Relaxed surfaces of AlSbO4 (I41md)

Miller indices refer to the conventional cell with roughly a = 6.4 Å, c = 6.0 Å. A slab's termination, or an adsorbate's site, needn't be the most stable one. Unless it was free, the lattice is the bulk crystal's, which may come from another functional.

A (110) slab (4 Al, 16 O and 4 Sb atoms), relaxed in r2SCAN:
24
Lattice="5.4267 0 0 -2.1631 4.9769 0 0 0 22.8897" pbc="T T F"
O 4.109 0.768 7.058
O 0.312 3.412 7.053
Sb -1.004 2.4 7.986
Al 0.691 4.902 8.09
O -1.028 4.303 8.829
O 2.734 1.767 8.861
O 0.127 1.767 9.47
O 1.684 4.207 9.455
Al 1.705 2.511 10.3
Sb -2.132 4.932 10.315
O 1.637 0.793 11.151
O 3.237 3.193 11.197
O 4.35 0.793 11.739
O 0.524 3.193 11.693
Al -1.009 2.511 12.59
Sb 0.582 4.932 12.574
O 2.84 1.767 13.42
O -1.029 4.207 13.434
O 0.02 1.767 14.028
O 1.685 4.303 14.061
Al -2.023 4.902 14.8
Sb 1.71 2.4 14.904
O 1.396 0.768 15.832
O 3.025 3.412 15.837

A (110) slab with OH added as an adsorbate (4 Al, 1 H, 17 O and 4 Sb atoms, net moment 1 μB), relaxed in r2SCAN with the first 14 atoms held:
26
Lattice="5.4267 0 0 -2.1631 4.9769 0 0 0 22.8897" pbc="T T F"
O 4.109 0.768 5.808
O 0.312 3.412 5.803
Sb -1.004 2.4 6.736
Al 0.691 4.902 6.84
O 2.734 1.767 7.611
O -1.028 4.303 7.579
O 0.127 1.767 8.22
O 1.684 4.207 8.205
Al 1.705 2.511 9.05
Sb -2.132 4.932 9.065
O 1.637 0.793 9.901
O 3.237 3.193 9.947
O 0.524 3.193 10.443
O 4.35 0.793 10.489
Al -1.026 2.5 11.33
Sb 0.59 4.937 11.332
O 2.81 1.766 12.195
O -1.009 4.172 12.17
O -0.011 1.727 12.771
O 1.745 4.282 12.783
Al -2.012 4.926 13.454
Sb 1.609 2.419 13.71
O 1.472 0.668 14.482
O 3.155 3.373 14.545
H 0.407 4.284 14.984
O 0.812 3.41 15.223

A (110) slab (4 Al, 16 O and 4 Sb atoms), relaxed in HSE06+D4 with the first 14 atoms held:
24
Lattice="5.4267 0 0 -2.1631 4.9769 0 0 0 22.8897" pbc="T T F"
O 4.109 0.768 5.808
O 0.312 3.412 5.803
Sb -1.004 2.4 6.736
Al 0.691 4.902 6.84
O 2.734 1.767 7.611
O -1.028 4.303 7.579
O 0.127 1.767 8.22
O 1.684 4.207 8.205
Al 1.705 2.511 9.05
Sb -2.132 4.932 9.065
O 1.637 0.793 9.901
O 3.237 3.193 9.947
O 0.524 3.193 10.443
O 4.35 0.793 10.489
Al -1.007 2.513 11.328
Sb 0.583 4.931 11.306
O 2.842 1.759 12.147
O -1.027 4.214 12.157
O 0.022 1.78 12.755
O 1.681 4.297 12.778
Al -2.024 4.903 13.516
Sb 1.711 2.4 13.607
O 1.39 0.779 14.535
O 3.011 3.413 14.541

A (110) slab with OH added as an adsorbate (4 Al, 1 H, 17 O and 4 Sb atoms, net moment 1 μB), relaxed in HSE06+D4 with the first 14 atoms held:
26
Lattice="5.4267 0 0 -2.1631 4.9769 0 0 0 22.8897" pbc="T T F"
O 4.109 0.768 5.808
O 0.312 3.412 5.803
Sb -1.004 2.4 6.736
Al 0.691 4.902 6.84
O 2.734 1.767 7.611
O -1.028 4.303 7.579
O 0.127 1.767 8.22
O 1.684 4.207 8.205
Al 1.705 2.511 9.05
Sb -2.132 4.932 9.065
O 1.637 0.793 9.901
O 3.237 3.193 9.947
O 0.524 3.193 10.443
O 4.35 0.793 10.489
Al -1.027 2.501 11.313
Sb 0.592 4.937 11.316
O -1.003 4.174 12.141
O 2.807 1.759 12.176
O -0.015 1.73 12.733
O 1.754 4.274 12.745
Al -2.014 4.936 13.401
Sb 1.596 2.416 13.666
O 1.466 0.669 14.424
O 3.168 3.359 14.494
H 0.426 4.266 14.932
O 0.841 3.403 15.161
